Crystal record: AgScSiSe4 (I-4)

This crystal was modelled from AgInSiSe4 (I-4; itself a constructed crystal) by replacing In by Sc.

How was it computed?
Our DFT code relaxed the cell in r2SCAN, with our DFT code's soft PAW datasets, plane waves to 500 eV, Gaussian smearing of 0.02 eV. A copy was also relaxed with the hybrid HSE06 (VASP), PBEsol (our DFT code) and the machine-learned potential PET-MAD-S 1.6.

Computing times, on virtual CPUs of a shared AMD EPYC server
Method | k-points | One run
r2SCAN (our DFT code) | 7×7×7 | 1.7 min on 1 CPU
PBEsol (our DFT code) | 7×7×7 | 61 s on 1 CPU
MS1 (VASP) | 7×7×7 | not given
r2SCAN+SOC (our DFT code) | 7×7×7 | 86 s on 2 CPUs
RS-DDH (VASP) | 4×4×4 | not given
HSE06 (VASP) | 3×3×3 | not given
PET-MAD-S 1.6 | n/a | under 1 s on 1 CPU
One run is the wall time to compute the 7-atom cell from scratch, at fixed geometry with those k-points, plus any analysis of its bands, orbitals and charges, which differs between methods. One run of RS-DDH (VASP) leaves out the run for its permittivity. Semilocal runs correct the energies, forces and stresses of HSE06 (VASP) for a coarse k-mesh, and a single run's time leaves them out.

The HSE06 k-mesh is coarse, which can put its gap about 0.05 eV off.

Where are the atoms?
data_AgScSiSe4
_symmetry_space_group_name_H-M 'I-4'
_symmetry_Int_Tables_number 82
_cell_length_a 5.783
_cell_length_b 5.783
_cell_length_c 10.944
_cell_angle_alpha 90
_cell_angle_beta 90
_cell_angle_gamma 90
loop_
_atom_site_label
_atom_site_fract_x
_atom_site_fract_y
_atom_site_fract_z
Si1 0 0 0.5
Se1 0.2017 0.24 0.3729
Ag1 0 0 0
Sc1 0.5 0 0.25

Sc has 4 Se at 2.59 Å; Si has 4 Se at 2.28 Å; Ag has 4 Se at 2.68 Å.

What does the calculation predict?
Property | r2SCAN | HSE06 | PBEsol | PET-MAD-S 1.6
Band gap (eV) | 1.74 | 2.43 | 1.45 | n/a
Formation energy (eV/atom) | −0.859 | −0.868 | −0.697 | −0.851
Volume per atom (Å³) | 26.15 | 26.36 | 24.75 | 26.10
Mean static permittivity | 9.2 | n/a | 10.9 | n/a
Bulk modulus (GPa) | n/a | n/a | 33 | 31
Harmonic-mean electron mass (m_e) | 0.791 | 0.722 | 0.694 | n/a
Harmonic-mean hole mass (m_e) | 1.74 | 1.65 | 1.92 | n/a
Mean electronic permittivity | 6.61 | n/a | 8.23 | n/a

In r2SCAN the gap is indirect; the conduction edge is mainly Sc d.

What is known of its stability?
At 0 K, r2SCAN finds no imaginary vibration at the zone centre.